Relaxed structures from a DFT study of BCl3 adsorbed on Co(0001)

They can include metastable forms and reference structures, such as a clean host or a free molecule. Learned potentials proposed many of the starting structures, and made any amorphous part.

A slab (BCl3Co64, net moment 103.7 μB), relaxed in rev-vdW-DF2 with the first 32 atoms held:
68
Lattice="9.913 0 0 -4.9565 8.5849 0 0 0 22.5" pbc="T T F"
Co 0 1.431 6
Co 2.478 1.431 6
Co 4.957 1.431 6
Co 7.435 1.431 6
Co -1.239 3.577 6
Co 1.239 3.577 6
Co 3.717 3.577 6
Co 6.196 3.577 6
Co -2.478 5.723 6
Co 0 5.723 6
Co 2.478 5.723 6
Co 4.957 5.723 6
Co -3.717 7.87 6
Co -1.239 7.87 6
Co 1.239 7.87 6
Co 3.717 7.87 6
Co 1.239 0.715 8.001
Co 3.717 0.715 8.001
Co 6.196 0.715 8.001
Co 8.674 0.715 8.001
Co 0 2.862 8.001
Co 2.478 2.862 8.001
Co 4.957 2.862 8.001
Co 7.435 2.862 8.001
Co -1.239 5.008 8.001
Co 1.239 5.008 8.001
Co 3.717 5.008 8.001
Co 6.196 5.008 8.001
Co -2.478 7.154 8.001
Co 0 7.154 8.001
Co 2.478 7.154 8.001
Co 4.957 7.154 8.001
Co 0.008 1.427 10.03
Co 2.486 1.425 10.034
Co 4.965 1.427 10.029
Co 7.443 1.426 10.033
Co -1.228 3.588 10.043
Co 1.245 3.586 10.043
Co 3.727 3.572 10.029
Co 6.203 3.572 10.029
Co -2.456 5.714 10.044
Co 2.473 5.714 10.043
Co 4.965 5.719 10.034
Co -3.71 7.865 10.031
Co -1.22 7.855 10.044
Co 1.235 7.854 10.043
Co 3.725 7.865 10.03
Co 0.008 5.719 10.109
Co 1.242 0.711 11.973
Co 3.714 0.726 11.959
Co 6.211 0.725 11.957
Co 8.683 0.71 11.971
Co 0.006 2.827 11.95
Co 2.492 2.844 11.959
Co 7.434 2.844 11.957
Co 4.964 2.858 11.967
Co 3.74 5.005 11.959
Co 6.185 5.007 11.959
Co -2.502 7.168 11.952
Co 2.512 7.167 11.95
Co 4.962 7.154 11.973
Co -1.261 4.988 12.075
Co 1.271 4.99 12.07
Co 0.007 7.184 12.075
B 0.004 5.723 13.748
Cl -1.531 4.835 14.427
Cl 1.54 4.835 14.425
Cl 0.004 7.495 14.427

A slab (BCl3Co64, net moment 103.7 μB), relaxed in rev-vdW-DF2 with the first 32 atoms held:
68
Lattice="9.913 0 0 -4.9565 8.5849 0 0 0 22.5" pbc="T T F"
Co 0 1.431 6
Co 2.478 1.431 6
Co 4.957 1.431 6
Co 7.435 1.431 6
Co -1.239 3.577 6
Co 1.239 3.577 6
Co 3.717 3.577 6
Co 6.196 3.577 6
Co -2.478 5.723 6
Co 0 5.723 6
Co 2.478 5.723 6
Co 4.957 5.723 6
Co -3.717 7.87 6
Co -1.239 7.87 6
Co 1.239 7.87 6
Co 3.717 7.87 6
Co 1.239 0.715 8.001
Co 3.717 0.715 8.001
Co 6.196 0.715 8.001
Co 8.674 0.715 8.001
Co 0 2.862 8.001
Co 2.478 2.862 8.001
Co 4.957 2.862 8.001
Co 7.435 2.862 8.001
Co -1.239 5.008 8.001
Co 1.239 5.008 8.001
Co 3.717 5.008 8.001
Co 6.196 5.008 8.001
Co -2.478 7.154 8.001
Co 0 7.154 8.001
Co 2.478 7.154 8.001
Co 4.957 7.154 8.001
Co 0.009 1.426 10.035
Co 2.497 1.42 10.041
Co 7.432 1.419 10.039
Co -1.232 3.573 10.035
Co 1.247 3.572 10.035
Co 3.727 3.571 10.027
Co 6.202 3.572 10.026
Co -2.47 5.72 10.026
Co 0.008 5.731 10.039
Co 2.488 5.719 10.026
Co 4.965 5.718 10.031
Co -3.708 7.864 10.027
Co 3.726 7.864 10.026
Co 4.965 1.408 10.078
Co -1.215 7.873 10.078
Co 1.233 7.873 10.078
Co 1.23 0.711 11.96
Co 8.695 0.711 11.959
Co 0.006 2.858 11.973
Co 2.477 2.872 11.96
Co 4.963 2.9 11.956
Co 7.447 2.872 11.958
Co -1.241 4.992 11.958
Co 1.254 4.992 11.959
Co 3.728 5.006 11.967
Co 6.198 5.006 11.966
Co -2.508 7.129 11.956
Co 2.522 7.128 11.955
Co 4.963 7.146 11.967
Co 3.701 0.725 12.064
Co 6.222 0.725 12.066
Co 0.005 7.127 12.066
B 0.022 8.574 13.741
Cl 3.446 0.874 14.423
Cl 6.518 0.876 14.415
Cl 0.025 6.8 14.417

A slab (BCl3Co64, net moment 103.7 μB), relaxed in rev-vdW-DF2 with the first 32 atoms held:
68
Lattice="9.913 0 0 -4.9565 8.5849 0 0 0 22.5" pbc="T T F"
Co 0 1.431 6
Co 2.478 1.431 6
Co 4.957 1.431 6
Co 7.435 1.431 6
Co -1.239 3.577 6
Co 1.239 3.577 6
Co 3.717 3.577 6
Co 6.196 3.577 6
Co -2.478 5.723 6
Co 0 5.723 6
Co 2.478 5.723 6
Co 4.957 5.723 6
Co -3.717 7.87 6
Co -1.239 7.87 6
Co 1.239 7.87 6
Co 3.717 7.87 6
Co 1.239 0.715 8.001
Co 3.717 0.715 8.001
Co 6.196 0.715 8.001
Co 8.674 0.715 8.001
Co 0 2.862 8.001
Co 2.478 2.862 8.001
Co 4.957 2.862 8.001
Co 7.435 2.862 8.001
Co -1.239 5.008 8.001
Co 1.239 5.008 8.001
Co 3.717 5.008 8.001
Co 6.196 5.008 8.001
Co -2.478 7.154 8.001
Co 0 7.154 8.001
Co 2.478 7.154 8.001
Co 4.957 7.154 8.001
Co 0.012 1.425 10.026
Co 2.49 1.425 10.031
Co 4.968 1.427 10.026
Co 7.446 1.438 10.039
Co 1.251 3.57 10.026
Co 3.73 3.571 10.027
Co 0 5.71 10.039
Co 2.49 5.718 10.035
Co 4.979 5.711 10.041
Co -3.705 7.862 10.027
Co -1.229 7.863 10.026
Co 1.25 7.864 10.035
Co 3.729 7.863 10.035
Co -1.242 3.579 10.078
Co 6.223 3.579 10.078
Co -2.466 5.699 10.078
Co 1.254 0.711 11.967
Co 3.725 0.712 11.966
Co 6.198 0.698 11.958
Co 8.693 0.697 11.959
Co 0.049 2.834 11.955
Co 4.932 2.835 11.956
Co 2.49 2.852 11.967
Co 1.265 5.001 11.959
Co 3.713 5.001 11.96
Co 2.488 7.149 11.973
Co -2.467 7.19 11.956
Co 0.017 7.162 11.958
Co 4.96 7.162 11.96
Co 7.444 2.832 12.067
Co -1.208 5.015 12.067
Co 6.185 5.015 12.065
B -2.451 4.279 13.742
Cl 7.463 2.503 14.418
Cl -0.913 5.165 14.419
Cl 5.928 5.164 14.424

A slab (BCl3Co64, net moment 103.7 μB), relaxed in rev-vdW-DF2 with the first 32 atoms held:
68
Lattice="9.913 0 0 -4.9565 8.5849 0 0 0 22.5" pbc="T T F"
Co 0 1.431 6
Co 2.478 1.431 6
Co 4.957 1.431 6
Co 7.435 1.431 6
Co -1.239 3.577 6
Co 1.239 3.577 6
Co 3.717 3.577 6
Co 6.196 3.577 6
Co -2.478 5.723 6
Co 0 5.723 6
Co 2.478 5.723 6
Co 4.957 5.723 6
Co -3.717 7.87 6
Co -1.239 7.87 6
Co 1.239 7.87 6
Co 3.717 7.87 6
Co 1.239 0.715 8.001
Co 3.717 0.715 8.001
Co 6.196 0.715 8.001
Co 8.674 0.715 8.001
Co 0 2.862 8.001
Co 2.478 2.862 8.001
Co 4.957 2.862 8.001
Co 7.435 2.862 8.001
Co -1.239 5.008 8.001
Co 1.239 5.008 8.001
Co 3.717 5.008 8.001
Co 6.196 5.008 8.001
Co -2.478 7.154 8.001
Co 0 7.154 8.001
Co 2.478 7.154 8.001
Co 4.957 7.154 8.001
Co 0.019 1.416 10.043
Co 2.474 1.416 10.042
Co 4.964 1.426 10.029
Co 7.442 1.427 10.03
Co -1.231 3.572 10.033
Co 1.247 3.573 10.028
Co 3.725 3.573 10.032
Co 6.203 3.573 10.029
Co -2.473 5.732 10.042
Co 0.01 5.718 10.028
Co 2.486 5.719 10.028
Co 4.968 5.734 10.042
Co -1.244 7.86 10.042
Co 1.248 7.865 10.033
Co 3.739 7.861 10.043
Co -3.71 7.865 10.107
Co 3.75 0.728 11.949
Co 6.201 4.973 11.949
Co 6.2 0.716 11.972
Co 8.65 0.729 11.951
Co -0.004 2.872 11.958
Co 2.493 2.872 11.956
Co 4.965 2.857 11.97
Co 7.437 2.857 11.972
Co -1.226 4.99 11.958
Co 1.246 5.004 11.966
Co 3.716 4.99 11.956
Co 0.022 7.152 11.958
Co 2.467 7.153 11.958
Co 1.245 0.745 12.073
Co -2.447 7.136 12.069
Co 4.934 7.134 12.073
B -3.716 7.869 13.745
Cl 1.24 1.057 14.423
Cl -2.179 6.983 14.421
Cl 4.662 6.981 14.423
